Relaxed structures: Zn0.1875Cd0.8125Se/Zn0.125Cd0.8125Mg0.0625S0.4375Se0.5625 on Zn0.25Cd0.75Se(001)

Each layer is strained to the substrate's lattice, and an alloy is one quasirandom cell.

Bulk Zn0.125Cd0.8125Mg0.0625S0.4375Se0.5625, strained in its (001) plane (13 Cd, 1 Mg, 7 S, 9 Se and 2 Zn atoms), relaxed in r2SCAN+rVV10:
32
Lattice="8.4825 0 0 0 8.4825 0 0 0 11.6371" pbc="T T T"
Cd 0.037 0.072 0.707
Zn 4.21 0.096 0.678
Cd 4.166 4.162 0.725
Cd 0.106 4.15 0.763
Se 6.245 0.041 2.062
Se 2.245 0.139 2.178
Se 6.361 4.216 2.17
S 2.153 4.092 2.279
Cd 2.159 6.321 3.538
Zn 2.215 2.166 3.63
Cd 6.324 6.403 3.621
Cd 6.272 2.094 3.716
Se 0.131 2.134 4.981
S 4.093 2.093 5.061
Se 0.023 6.34 5.092
Se 4.214 6.399 5.185
Mg 4.135 0.107 6.509
Cd 0.075 0.034 6.567
Cd 0.013 4.195 6.643
Cd 4.22 4.153 6.573
Se 6.289 0.047 7.928
S 2.188 0.036 7.974
S 6.333 4.195 8.017
S 2.144 4.202 8.05
Cd 6.315 6.333 9.419
Cd 2.161 6.386 9.357
Cd 2.151 2.089 9.478
Cd 6.336 2.144 9.539
S 0.023 2.133 10.863
Se 0.025 6.337 10.902
S 4.222 2.018 10.971
Se 4.206 6.462 11.02

A superlattice of the two layers (39 Cd, 1 Mg, 9 S, 39 Se and 8 Zn atoms), relaxed in r2SCAN:
96
Lattice="8.4825 0 0 0 8.4825 0 0 0 35.669" pbc="T T T"
Zn 0.045 0.035 0.747
Cd 0.023 4.222 0.691
Cd 4.199 0.084 0.785
Cd 4.206 4.163 0.783
Se 6.493 0.04 2.148
Se 1.989 0.017 2.242
Se 2.081 4.233 2.326
Se 6.388 4.218 2.257
Cd 6.44 6.4 3.746
Cd 6.452 2.095 3.816
Cd 2.043 6.389 3.829
Cd 2.028 2.101 3.858
Se 4.262 6.374 5.244
Se 4.251 2.115 5.266
Se 8.468 2.12 5.523
Se 8.458 6.365 5.479
Cd 4.244 4.251 6.808
Zn 8.474 4.254 6.814
Cd 4.243 8.479 6.814
Zn 8.475 8.471 6.807
Se 6.478 0 8.223
Se 1.996 4.243 8.235
Se 6.481 4.241 8.244
Se 1.999 8.481 8.215
Cd 2.034 2.108 9.803
Cd 6.441 2.108 9.803
Cd 2.035 6.374 9.799
Cd 6.441 6.373 9.799
Se 4.24 6.356 11.245
Se 4.24 2.121 11.258
Se 8.476 2.019 11.487
Se 8.477 6.457 11.474
Cd 4.249 4.246 12.818
Cd 4.258 8.473 12.818
Cd 8.471 4.244 12.933
Zn 8.47 8.473 12.886
Se 2.03 8.46 14.258
Se 6.456 8.451 14.309
Se 2.162 4.249 14.421
Se 6.317 4.261 14.452
Cd 2.133 2.057 15.875
Cd 6.347 2.07 15.912
Cd 2.126 6.412 15.925
Cd 6.349 6.402 16.002
Se 0.015 2.123 17.425
Se 4.225 1.983 17.484
Se 0.031 6.336 17.515
Se 4.203 6.483 17.559
Cd 4.17 4.204 18.929
Cd 0.042 0.027 19.005
Zn 4.207 0.023 18.963
Cd 0.097 4.185 19.058
Se 6.241 0.017 20.341
Se 6.336 4.227 20.432
Se 2.253 0.12 20.463
S 2.176 4.097 20.529
Cd 2.168 6.306 21.827
Zn 2.226 2.171 21.886
Cd 6.321 6.393 21.914
Cd 6.268 2.094 21.966
Se 0.133 2.137 23.228
S 4.097 2.087 23.326
Se 0.027 6.339 23.368
Se 4.214 6.398 23.474
Cd 0.076 0.045 24.828
Mg 4.139 0.109 24.779
Cd 4.221 4.143 24.841
Cd 0.011 4.186 24.903
S 2.192 0.041 26.235
Se 6.288 0.052 26.192
S 2.142 4.202 26.308
S 6.334 4.196 26.279
Cd 2.168 6.386 27.614
Cd 2.159 2.095 27.738
Cd 6.309 6.335 27.68
Cd 6.33 2.15 27.803
S 0.026 2.136 29.109
S 4.22 2.042 29.242
Se 0.027 6.336 29.151
Se 4.205 6.453 29.29
Cd 0.041 0.074 30.582
Zn 4.213 0.102 30.562
Cd 0.107 4.149 30.645
Cd 4.161 4.168 30.674
Se 6.249 0.057 31.928
Se 2.248 0.152 32.045
Se 6.385 4.215 32.087
S 2.12 4.094 32.209
Cd 2.133 6.358 33.423
Zn 2.2 2.141 33.535
Cd 6.363 6.432 33.49
Cd 6.304 2.079 33.618
Se 0.137 1.997 34.928
S 4.104 2.126 34.92
Se 4.228 6.363 35.009
Se 0.026 6.5 35.014
